Relaxed structures from a DFT study of the aqueous equilibrium C4H6O4 ⇌ C4H5O4⁻ + H⁺; ligand, in any protonation state: succinate

They can include metastable forms and fragments. Learned potentials proposed many of the starting structures.

A dissolved species (4 C, 6 H and 4 O atoms, singlet), relaxed in B3LYP-D4 in a continuum of water:
14
pbc="F F F"
O -0.81 -0.218 2.66
C -0.821 0.154 1.376
O -1.855 0.295 0.746
C 0.565 0.393 0.834
C 0.61 0.588 -0.673
C 0.233 -0.643 -1.456
O 0.098 -1.759 -0.987
O 0.078 -0.392 -2.761
H 0.949 1.296 1.338
H 1.213 -0.435 1.159
H -0.035 1.418 -0.998
H 1.633 0.858 -0.983
H -1.726 -0.333 2.977
H -0.133 -1.22 -3.232

A dissolved species (4 C, 6 H and 4 O atoms, singlet), relaxed in B3LYP-D4 in a continuum of water:
14
pbc="F F F"
O -2.033 1.744 -0.768
C -0.914 1.383 -0.446
O 0.164 1.655 -1.188
C -0.6 0.646 0.833
C 0.582 -0.313 0.778
C 0.401 -1.434 -0.213
O -0.571 -1.577 -0.934
O 1.438 -2.276 -0.229
H -0.389 1.425 1.585
H -1.519 0.137 1.152
H 0.742 -0.769 1.768
H 1.523 0.205 0.532
H 1.28 -2.982 -0.886
H -0.102 2.156 -1.983

A dissolved species (4 C, 6 H and 4 O atoms, singlet), relaxed in B3LYP-D4 in a continuum of water:
14
pbc="F F F"
O -2.777 0.603 -1.007
C -1.541 0.973 -0.651
O -1.171 2.133 -0.696
C -0.706 -0.196 -0.203
C 0.705 0.196 0.204
C 1.541 -0.973 0.65
O 2.776 -0.603 1.009
O 1.172 -2.133 0.693
H -1.242 -0.685 0.627
H -0.697 -0.929 -1.027
H 0.697 0.929 1.028
H 1.242 0.685 -0.626
H -3.286 1.388 -1.288
H 3.286 -1.388 1.288

A dissolved species (4 C, 6 H and 4 O atoms, singlet), relaxed in B3LYP-D4 in a continuum of water:
14
pbc="F F F"
O -0.995 -0.222 2.666
C -0.923 0.127 1.375
O -1.952 0.232 0.736
C 0.46 0.386 0.825
C 0.49 0.592 -0.681
C 0.116 -0.638 -1.469
O 0.052 -1.767 -1.018
O -0.12 -0.367 -2.757
H 0.843 1.287 1.333
H 1.119 -0.441 1.135
H -0.16 1.422 -0.993
H 1.511 0.866 -0.996
H -0.115 -0.283 3.078
H -0.327 -1.193 -3.234

A dissolved species with 12 outer waters (4 C, 30 H and 16 O atoms, singlet), relaxed in B3LYP-D4 in a continuum of water:
50
pbc="F F F"
O 0.765 -2.281 2.195
C 1.294 -1.451 1.33
O 1.029 -0.246 1.303
C 2.286 -2.083 0.386
C 2.267 -1.461 -1.004
C 0.92 -1.553 -1.678
O -0.064 -2.067 -1.155
O 0.893 -1.024 -2.887
H 3.284 -1.938 0.833
H 2.105 -3.165 0.348
H 2.55 -0.398 -0.977
H 3.008 -1.951 -1.656
H 0.037 -1.859 2.785
H -0.046 -1.045 -3.299
O 1.191 3.925 1.597
H 1.219 3.241 0.881
H 2.03 3.827 2.072
O -1.439 -0.929 -3.988
H -1.8 -1.805 -4.194
H -2.061 -0.539 -3.319
O 4.801 0.93 -2.421
H 3.856 1.17 -2.582
H 4.754 0.107 -1.911
O -3.003 -3.012 2.245
H -3.942 -2.929 2.471
H -2.879 -2.441 1.449
O 1.072 2.01 -0.384
H 0.095 2.073 -0.542
H 1.179 1.171 0.113
O 2.157 1.599 -2.884
H 1.791 1.801 -1.988
H 1.761 0.732 -3.091
O -1.21 -1.42 3.617
H -1.906 -2.027 3.262
H -1.419 -0.554 3.199
O -1.413 0.829 1.981
H -0.493 0.538 1.789
H -1.318 1.7 2.448
O -1.652 2.191 -0.535
H -2.113 1.592 -1.161
H -1.724 1.735 0.33
O -1.017 3.28 3.09
H -0.772 3.259 4.027
H -0.19 3.543 2.611
O -2.973 0.208 -2.058
H -3.919 0.334 -2.226
H -2.913 -0.368 -1.255
O -2.388 -1.229 0.202
H -2.157 -0.491 0.802
H -1.532 -1.528 -0.17

A dissolved species with 12 outer waters (4 C, 30 H and 16 O atoms, singlet), relaxed in B3LYP-D4 in a continuum of water:
50
pbc="F F F"
O 0.872 2.437 2.046
C 0.498 2.127 0.824
O -0.471 1.408 0.582
C 1.366 2.737 -0.247
C 0.978 2.331 -1.659
C 1.131 0.856 -1.941
O 1.814 0.104 -1.244
O 0.496 0.451 -3.018
H 1.303 3.831 -0.136
H 2.41 2.47 -0.018
H -0.054 2.626 -1.898
H 1.623 2.855 -2.384
H 0.302 1.995 2.753
H 0.462 -0.59 -3.115
O 1.664 -1.354 1.215
H 1.734 -0.678 0.516
H 1.795 -0.905 2.087
O -2.488 0.542 -1.168
H -1.723 0.923 -0.69
H -2.452 0.934 -2.072
O -1.748 -2.15 -1.342
H -1.417 -2.315 -0.424
H -2.04 -1.209 -1.319
O -2.061 -0.101 2.26
H -2.973 0.008 1.903
H -1.506 0.44 1.653
O -0.425 1.183 3.977
H -1.201 0.724 3.573
H -0.755 1.693 4.732
O 2.693 -2.456 -2.088
H 2.778 -2.976 -1.256
H 2.493 -1.546 -1.782
O -0.876 -2.441 1.264
H 0.047 -2.094 1.234
H -1.38 -1.702 1.674
O 0.22 -2.062 -3.201
H -0.479 -2.183 -2.502
H 1.054 -2.424 -2.817
O 2.817 -3.689 0.414
H 2.466 -2.854 0.812
H 3.725 -3.766 0.742
O 1.902 -0.353 3.745
H 1.096 0.176 3.934
H 2.638 0.265 3.871
O -4.391 0.202 0.781
H -4.895 1.015 0.935
H -3.819 0.397 0
O -2.052 1.463 -3.733
H -1.107 1.233 -3.623
H -2.065 2.425 -3.851

A dissolved species with 12 outer waters (4 C, 30 H and 16 O atoms, singlet), relaxed in B3LYP-D4 in a continuum of water:
50
pbc="F F F"
O 1.567 1.163 2.159
C 1.794 1.31 0.875
O 0.899 1.55 0.062
C 3.246 1.192 0.479
C 3.427 0.698 -0.95
C 2.784 -0.647 -1.191
O 2.303 -1.324 -0.284
O 2.789 -1.021 -2.451
H 3.683 2.2 0.579
H 3.763 0.548 1.202
H 3.014 1.407 -1.683
H 4.499 0.604 -1.188
H 0.564 1.17 2.376
H 2.306 -1.917 -2.604
O -0.986 -2.105 -2.464
H -1.84 -2.335 -2.858
H -1.02 -1.131 -2.271
O -1.078 0.496 -1.704
H -1.829 0.43 -1.053
H -0.306 0.735 -1.154
O -0.917 0.976 2.823
H -1.187 0.085 2.49
H -1.534 1.617 2.389
O -0.808 3.805 -0.172
H -0.146 3.099 -0.026
H -1.123 3.638 -1.092
O -0.046 -2.745 0.067
H 0.779 -2.22 -0.038
H -0.503 -2.617 -0.797
O -1.582 3.013 -2.729
H -2.53 3.093 -2.912
H -1.45 2.07 -2.464
O 1.496 -3.173 -3.012
H 0.572 -2.836 -2.928
H 1.563 -3.863 -2.311
O 1.469 -4.923 -0.843
H 0.95 -5.73 -0.984
H 0.856 -4.299 -0.392
O -1.696 -1.439 1.784
H -1.071 -1.947 1.2
H -2.106 -2.091 2.371
O -2.601 2.654 1.47
H -3.194 3.282 1.909
H -2.009 3.186 0.871
O -3.098 0.281 0.092
H -2.705 -0.375 0.711
H -3.049 1.134 0.58
O -0.99 1.161 5.592
H -1.914 1.054 5.862
H -1.007 1.085 4.609

A dissolved species (4 C, 5 H and 4 O atoms, charge -1, singlet), relaxed in B3LYP-D4 in a continuum of water:
13
pbc="F F F"
O -2.715 0.984 -0.333
C -1.608 0.425 -0.484
O -1.191 -0.016 -1.614
C -0.708 0.217 0.735
C 0.806 0.377 0.506
C 1.509 -0.759 -0.217
O 0.943 -1.223 -1.308
O 2.581 -1.216 0.177
H -0.926 -0.793 1.126
H -1.023 0.926 1.513
H 1.001 1.295 -0.076
H 1.308 0.501 1.474
H 0.024 -0.718 -1.499

A dissolved species (4 C, 5 H and 4 O atoms, charge -1, singlet), relaxed in B3LYP-D4 in a continuum of water:
13
pbc="F F F"
O -1.598 -0.191 1.334
C -1.819 -0.466 0.122
O -2.837 -1.083 -0.305
C -0.792 -0.022 -0.931
C 0.441 0.678 -0.374
C 1.278 -0.198 0.519
O 1.953 0.492 1.448
O 1.388 -1.408 0.41
H -0.506 -0.91 -1.518
H -1.306 0.651 -1.636
H 1.106 0.98 -1.204
H 0.18 1.597 0.168
H 2.512 -0.119 1.965

A dissolved species (4 C, 5 H and 4 O atoms, charge -1, singlet), relaxed in B3LYP-D4 in a continuum of water:
13
pbc="F F F"
O -0.29 2.038 0.149
C 0.691 1.495 0.729
O 1.383 2.038 1.638
C 1.086 0.068 0.323
C 0.265 -0.532 -0.815
C -1.217 -0.631 -0.568
O -1.532 -0.941 0.695
O -2.071 -0.501 -1.43
H 2.148 0.083 0.034
H 1.03 -0.563 1.224
H 0.607 -1.565 -1.005
H 0.402 0.026 -1.752
H -2.502 -1.017 0.778

A dissolved species (4 C, 5 H and 4 O atoms, charge -1, singlet), relaxed in B3LYP-D4 in a continuum of water:
13
pbc="F F F"
O -0.921 2.123 2.385
C -1.054 1.586 1.246
O -1.957 1.881 0.416
C -0.029 0.5 0.887
C -0.184 -0.104 -0.501
C 0.829 -1.169 -0.821
O 0.675 -1.663 -2.058
O 1.705 -1.57 -0.073
H 0.974 0.942 1.005
H -0.102 -0.284 1.658
H -0.105 0.665 -1.287
H -1.18 -0.558 -0.634
H 1.349 -2.35 -2.222

A dissolved species with 12 outer waters (4 C, 29 H and 16 O atoms, charge -1, singlet), relaxed in B3LYP-D4 in a continuum of water:
49
pbc="F F F"
O -2.634 2.376 0.83
C -1.744 1.522 1.044
O -1.341 0.7 0.145
C -1.122 1.415 2.429
C 0.377 1.075 2.484
C 0.788 -0.347 2.161
O 0.172 -0.963 1.183
O 1.705 -0.913 2.763
H -1.704 0.653 2.977
H -1.284 2.366 2.952
H 0.939 1.718 1.784
H 0.761 1.297 3.488
H -0.496 -0.317 0.697
O 1.102 1.522 -1.196
H 0.269 1.28 -0.75
H 1.643 0.691 -1.196
O 2.407 -4.652 0.296
H 1.528 -4.276 0.03
H 2.781 -5.021 -0.518
O 0.415 1.847 -3.809
H 1.233 1.825 -4.329
H 0.709 1.767 -2.863
O -3.904 2.617 -1.599
H -4.843 2.737 -1.392
H -3.456 2.541 -0.719
O -3.508 4.141 2.746
H -3.191 3.503 2.063
H -4.194 4.658 2.3
O 2.588 -0.757 -1.414
H 2.866 -1.246 -0.603
H 1.954 -1.348 -1.879
O 3.205 0.317 4.761
H 3.98 -0.256 4.858
H 2.668 -0.11 4.056
O 0.052 -3.417 -0.319
H 0.112 -2.65 0.283
H 0.208 -3.031 -1.213
O -2.952 -0.004 -1.97
H -3.429 0.85 -2.06
H -2.367 0.179 -1.197
O -1.04 -0.515 -3.876
H -1.762 -0.32 -3.228
H -0.522 0.323 -3.926
O 3.432 -2.129 0.858
H 2.845 -1.81 1.574
H 3.135 -3.053 0.684
O 0.657 -2.271 -2.753
H 0.95 -2.873 -3.453
H 0.012 -1.642 -3.185

A dissolved species with 12 outer waters (4 C, 29 H and 16 O atoms, charge -1, singlet), relaxed in B3LYP-D4 in a continuum of water:
49
pbc="F F F"
O -2.703 1.67 0.114
C -1.548 1.303 0.431
O -0.506 1.627 -0.244
C -1.37 0.392 1.636
C -0.124 0.626 2.51
C 1.202 0.163 1.945
O 1.504 0.524 0.723
O 2 -0.505 2.609
H -1.369 -0.641 1.248
H -2.26 0.488 2.271
H -0.014 1.703 2.727
H -0.263 0.116 3.471
H 0.71 1.041 0.278
O -0.173 -0.312 -2.36
H -0.221 0.365 -1.656
H -0.395 0.187 -3.185
O 2.27 -3.405 -0.36
H 2.253 -2.796 -1.136
H 2.908 -2.984 0.257
O -3.462 3.544 -1.721
H -3.195 2.88 -1.037
H -3.671 4.348 -1.222
O 2.315 -1.546 -2.429
H 1.447 -1.08 -2.413
H 2.925 -0.962 -1.923
O 3.973 -1.951 1.332
H 3.329 -1.421 1.859
H 4.615 -2.303 1.966
O -1.898 -2.113 -1.213
H -1.319 -1.486 -1.712
H -2.11 -2.816 -1.846
O -0.8 3.268 -2.496
H -1.74 3.529 -2.367
H -0.628 2.71 -1.703
O 3.939 -0.017 -0.707
H 4.202 -0.724 -0.08
H 3.158 0.365 -0.262
O -0.224 -3.071 0.848
H -0.81 -2.747 0.129
H 0.655 -3.189 0.419
O -4.96 1.059 1.553
H -4.14 1.266 1.043
H -5.674 1.476 1.048
O -0.803 1.364 -4.442
H -0.792 2.125 -3.803
H -0.061 1.527 -5.044
O 1.559 -1.306 5.24
H 1.665 -1.012 4.308
H 0.603 -1.277 5.394

A dissolved species with 12 outer waters (4 C, 29 H and 16 O atoms, charge -1, singlet), relaxed in B3LYP-D4 in a continuum of water:
49
pbc="F F F"
O -1.698 0.443 0.628
C -0.557 -0.077 0.715
O 0.14 -0.395 -0.308
C 0.008 -0.377 2.095
C 1.525 -0.187 2.27
C 2.423 -1.243 1.66
O 2.198 -1.619 0.427
O 3.37 -1.727 2.287
H -0.277 -1.417 2.332
H -0.511 0.262 2.822
H 1.836 0.779 1.835
H 1.761 -0.147 3.341
H 1.368 -1.125 0.041
O 4.142 -1.423 4.909
H 3.796 -1.42 3.986
H 4.506 -0.535 5.041
O -2.216 2.486 -1.212
H -2.941 2.139 -1.793
H -2.049 1.752 -0.578
O -3.416 -0.927 -1.192
H -2.698 -1.358 -1.712
H -2.912 -0.429 -0.514
O -1.09 -1.889 -2.397
H -0.616 -1.406 -1.687
H -0.949 -1.331 -3.194
O -2.758 2.195 2.536
H -2.927 2.963 1.948
H -2.371 1.521 1.935
O 5.226 -3.644 1.599
H 4.536 -2.95 1.711
H 5.848 -3.276 0.953
O 0.144 1.539 -2.373
H 0.229 0.845 -1.683
H -0.665 2.023 -2.088
O -4.173 1.275 -2.702
H -3.979 0.429 -2.231
H -3.833 1.143 -3.618
O -3.13 0.887 -5.256
H -2.21 0.6 -5.031
H -3.022 1.729 -5.724
O -0.676 0.005 -4.431
H -0.321 0.626 -3.736
H 0.039 -0.109 -5.076
O 6.116 -3.374 4.285
H 5.882 -3.517 3.343
H 5.48 -2.686 4.578
O -3.19 4.26 0.635
H -2.559 4.991 0.722
H -2.832 3.697 -0.097

A dissolved species with 12 outer waters (4 C, 29 H and 16 O atoms, charge -1, singlet), relaxed in B3LYP-D4 in a continuum of water:
49
pbc="F F F"
O -0.401 0.541 -0.612
C -0.891 0.341 -1.761
O -2.073 -0.066 -1.959
C -0.003 0.578 -2.978
C 1.322 1.261 -2.655
C 2.158 0.504 -1.651
O 2.785 1.272 -0.784
O 2.285 -0.722 -1.67
H 0.161 -0.403 -3.452
H -0.565 1.177 -3.71
H 1.929 1.335 -3.573
H 1.165 2.283 -2.287
H 3.252 0.757 -0.022
O 0.044 -1.338 1.326
H -0.651 -2.034 1.228
H -0.133 -0.702 0.591
O 1.651 3.412 0.822
H 0.693 3.183 0.905
H 1.989 2.792 0.148
O 3.793 0.173 1.309
H 3.426 -0.744 1.263
H 3.233 0.645 1.976
O -0.43 0.479 3.241
H -0.401 0.115 4.139
H -0.239 -0.282 2.626
O -2.009 -3.114 0.963
H -1.899 -3.744 0.236
H -2.616 -2.407 0.611
O 2.182 1.679 2.962
H 1.298 1.273 3.086
H 2.035 2.37 2.274
O -2.957 -0.647 -4.464
H -2.631 -0.431 -3.553
H -3.829 -1.043 -4.324
O 2.582 -2.215 0.723
H 2.613 -1.847 -0.183
H 1.663 -1.989 1.008
O 0.295 -2.782 -1.846
H -0.195 -2.655 -1.019
H 0.936 -2.043 -1.856
O -3.506 -1.008 0.161
H -2.972 -0.596 -0.565
H -3.372 -0.443 0.956
O -0.936 2.511 1.19
H -0.816 2.03 2.029
H -0.859 1.802 0.51
O -3.198 0.415 2.559
H -3.649 -0.119 3.231
H -2.26 0.445 2.85

A dissolved species with 12 outer waters (4 C, 29 H and 16 O atoms, charge -1, singlet), relaxed in B3LYP-D4 in a continuum of water:
49
pbc="F F F"
O -0.003 -0.522 0.536
C -0.221 -0.874 -0.651
O -1.256 -1.529 -1.007
C 0.772 -0.523 -1.751
C 1.908 0.407 -1.357
C 2.928 -0.188 -0.419
O 3.794 0.71 0.038
O 2.991 -1.372 -0.116
H 1.161 -1.475 -2.148
H 0.195 -0.073 -2.574
H 2.464 0.719 -2.257
H 1.531 1.336 -0.903
H 4.4 0.317 0.756
O -3.509 -1.966 0.548
H -2.696 -1.837 0.003
H -4.161 -1.341 0.16
O -3.054 0.139 -2.458
H -2.407 -0.402 -1.956
H -3.181 -0.37 -3.293
O -1.782 -1.043 2.532
H -2.573 -1.325 2.021
H -1.112 -0.901 1.815
O 3.137 0.093 3.774
H 2.379 0.493 3.274
H 3.314 0.711 4.5
O -5.169 -0.097 -0.754
H -5.912 -0.516 -1.215
H -4.468 0.019 -1.447
O -3.178 -1.513 -4.702
H -4.009 -2.011 -4.749
H -2.537 -2.124 -4.257
O 0.987 4.197 -0.876
H 1.567 3.835 -0.161
H 0.995 5.155 -0.737
O -1.312 -2.951 -3.315
H -1.573 -3.848 -3.058
H -1.263 -2.441 -2.464
O -1.327 1.367 3.7
H -1.617 0.489 3.341
H -1.26 1.239 4.658
O 5.212 -0.108 2.052
H 5.473 -1.041 2.009
H 4.49 -0.067 2.736
O 1.091 1.197 2.349
H 0.275 1.337 2.887
H 0.805 0.603 1.616
O 2.585 3.109 1.091
H 1.981 2.524 1.609
H 3.146 2.462 0.623

A dissolved species with 12 outer waters (4 C, 29 H and 16 O atoms, charge -1, singlet), relaxed in B3LYP-D4 in a continuum of water:
49
pbc="F F F"
O -1.812 1.001 -0.297
C -1.588 1.031 -1.543
O -2.201 0.3 -2.376
C -0.562 2.025 -2.077
C 0.59 2.321 -1.127
C 1.414 1.102 -0.791
O 2.34 1.312 0.123
O 1.245 0.006 -1.321
H -0.191 1.664 -3.046
H -1.109 2.962 -2.276
H 1.272 3.067 -1.565
H 0.238 2.758 -0.18
H 2.779 0.429 0.449
O 1.781 -4.262 -1.099
H 1.716 -4.952 -0.422
H 1.06 -3.617 -0.878
O -2.717 -0.041 3.416
H -2.501 -0.873 3.864
H -3.123 -0.311 2.554
O -1.725 0.356 -5.052
H -1.889 0.349 -4.074
H -2.403 -0.229 -5.42
O 0.154 3.494 2.952
H -0.099 2.575 2.676
H 0.234 3.451 3.916
O -2.639 -2.175 -1.272
H -3.094 -1.897 -0.451
H -2.541 -1.314 -1.752
O -0.019 -2.329 -0.473
H -0.969 -2.325 -0.755
H 0.369 -1.509 -0.842
O 3.991 -2.673 -0.766
H 3.229 -3.297 -0.878
H 4.734 -3.228 -0.486
O 0.797 -1.5 2.057
H 0.425 -1.883 1.23
H 0.384 -0.606 2.104
O 3.285 -0.824 1.128
H 2.432 -1.15 1.518
H 3.547 -1.504 0.457
O -0.498 0.979 2.109
H -1.26 0.659 2.651
H -0.869 1.058 1.198
O 2.595 3.758 1.625
H 2.575 2.95 1.078
H 1.754 3.712 2.134
O -3.614 -0.586 0.886
H -4.511 -0.269 0.702
H -3.004 0.037 0.394
